Relaxed structures: In0.625Ga0.375Sb/In0.75Al0.25As on AlSb(001)

Each layer is strained to the substrate's lattice, and an alloy is one quasirandom cell.

A superlattice of the two layers (Al5As24Ga7In36Sb24), relaxed in r2SCAN:
96
Lattice="8.7186 0 0 0 8.7186 0 0 0 37.0371" pbc="T T T"
Ga 4.344 4.363 0.831
In 0.021 8.713 0.813
In 0.022 4.364 0.875
In 4.34 8.714 0.878
Sb 6.429 4.364 2.415
Sb 2.298 4.361 2.476
Sb 6.56 8.714 2.527
Sb 2.16 8.717 2.588
In 2.223 2.219 4.245
In 6.502 2.219 4.169
In 2.223 6.5 4.249
In 6.502 6.499 4.178
Sb 8.688 2.285 5.871
Sb 8.689 6.434 5.875
Sb 4.399 2.176 5.982
Sb 4.398 6.543 5.986
Ga 4.412 0.001 7.482
In 8.668 0.001 7.468
Ga 4.4 4.358 7.472
Ga 8.665 4.358 7.469
Sb 2.172 4.359 8.879
Sb 2.28 0 8.983
Sb 6.53 4.359 9.06
Sb 6.438 0 9.165
In 2.212 2.216 10.633
Ga 6.494 2.213 10.631
In 2.211 6.502 10.633
Ga 6.494 6.505 10.632
Sb 8.62 2.166 12.168
Sb 8.619 6.553 12.17
Sb 4.449 2.283 12.286
Sb 4.449 6.435 12.287
In 4.399 0 13.881
In 8.67 0.001 13.911
Ga 4.415 4.358 13.897
In 8.688 4.358 13.86
Sb 2.273 4.357 15.424
Sb 6.467 4.356 15.523
Sb 2.191 0.002 15.557
Sb 6.518 0.003 15.657
In 2.22 2.226 17.219
In 2.22 6.492 17.213
In 6.504 2.226 17.301
In 6.504 6.492 17.29
Sb 0.027 2.203 18.921
Sb 0.025 6.516 18.909
Sb 4.335 2.286 19.021
Sb 4.338 6.432 19.008
In 0.015 4.365 20.648
Al 4.346 4.365 20.647
In 0.017 8.713 20.608
In 4.346 8.713 20.581
As 2.296 4.374 22.045
As 6.426 4.365 22.004
As 2.199 8.703 22.101
As 6.523 8.714 22.059
In 2.249 2.19 23.539
In 6.474 2.191 23.518
In 6.478 6.528 23.536
In 2.25 6.527 23.597
As 8.714 2.188 24.9
As 8.699 6.534 24.953
As 4.368 2.177 25.121
As 4.393 6.541 25.171
Al 4.381 0.021 26.417
In 8.689 0.023 26.399
Al 4.382 4.338 26.408
In 8.69 4.339 26.392
As 2.288 0.001 27.729
As 2.278 4.358 27.702
As 6.422 0.103 27.827
As 6.435 4.256 27.801
In 2.238 2.193 29.197
Al 6.484 2.194 29.197
In 2.244 6.526 29.197
In 6.484 6.526 29.197
As 8.617 2.168 30.49
As 0.002 6.552 30.585
As 4.468 2.277 30.656
As 4.366 6.445 30.755
In 8.696 4.335 32.004
In 4.383 0.027 32.079
In 8.694 0.027 32.054
Al 4.384 4.337 32.055
As 2.273 4.333 33.369
As 6.447 4.355 33.43
As 2.183 0.019 33.515
As 6.536 0.003 33.578
In 2.218 6.49 34.912
In 2.216 2.225 34.958
In 6.507 2.226 34.991
In 6.508 6.491 34.982
As 0.015 2.206 36.405
As 0.025 6.511 36.384
As 4.348 2.273 36.517
As 4.339 6.444 36.497
